Relaxed structures: Im-3m Cs(110) on Fm-3m PbF2(110)

2 cells of Cs(110) on 2 of PbF2(110), with [001] along [001]; the film is strained by −4.3% and −4.3% in the plane and +2.7% along its normal. The learned potential PET-MAD placed the film on the substrate, for up to three pairs of terminations. DFT then relaxed up to 6 Å on each side of the interface, with the rest of the substrate held and the rest of the film rigid, and the same atoms of each slab alone.

The interface (Cs6F36Pb18), relaxed in r2SCAN+rVV10:
60
Lattice="0 5.8937 0 -8.335 0 0 0 0 43.2" pbc="T T F"
Pb -4.185 5.891 7.524
Pb -0.018 5.891 7.524
F -6.25 1.389 7.587
F -2.082 1.389 7.587
F -6.251 4.497 7.566
F -2.084 4.497 7.566
F -4.168 1.4 9.428
F -0.001 1.4 9.428
Pb -6.255 2.947 9.404
Pb -2.087 2.947 9.404
F -4.171 4.49 9.423
F -0.004 4.49 9.423
F -6.252 1.457 11.641
F -2.084 1.457 11.641
F -6.248 4.429 11.634
F -2.081 4.429 11.634
Pb -4.172 5.891 11.649
Pb -0.005 5.891 11.649
F -4.168 1.473 13.706
F 0 1.473 13.706
Pb -6.251 2.947 13.706
Pb -2.084 2.947 13.706
F -4.168 4.42 13.706
F 0 4.42 13.706
Pb -4.168 0 15.79
Pb 0 0 15.79
F -6.251 1.473 15.79
F -2.084 1.473 15.79
F -6.251 4.42 15.79
F -2.084 4.42 15.79
F -4.168 1.473 17.873
F 0 1.473 17.873
Pb -6.251 2.947 17.873
Pb -2.084 2.947 17.873
F -4.168 4.42 17.873
F 0 4.42 17.873
Pb -4.172 0.003 19.924
F -6.242 1.474 19.946
F -2.097 1.468 19.942
F -6.238 4.419 19.945
Pb -8.334 0 19.958
F -2.1 4.422 19.952
F -0.005 1.568 21.98
F -0.008 4.336 21.989
F -4.161 1.379 22.133
Pb -2.042 2.946 22.071
Pb -6.295 2.961 22.076
F -4.16 4.514 22.123
Pb -4.179 5.892 24
F -6.246 1.453 24.098
F -2.105 1.472 24.116
F -6.258 4.442 24.1
F -2.095 4.445 24.091
Pb -0.009 5.893 24.171
Cs -6.299 2.871 26.509
Cs -2.102 3.008 26.511
Cs -0.962 1.071 31.215
Cs -5.129 4.018 31.215
Cs -5.128 1.07 35.682
Cs -0.961 4.017 35.682

The strained slab of Im-3m Cs(110) alone (Cs6), relaxed in r2SCAN+rVV10:
6
Lattice="0 5.8937 0 -8.335 0 0 0 0 22.4" pbc="T T F"
Cs -5.215 0.435 6.729
Cs -1.048 3.382 6.729
Cs -1.048 0.435 11.203
Cs -5.215 3.382 11.203
Cs -5.214 0.434 15.671
Cs -1.047 3.381 15.671
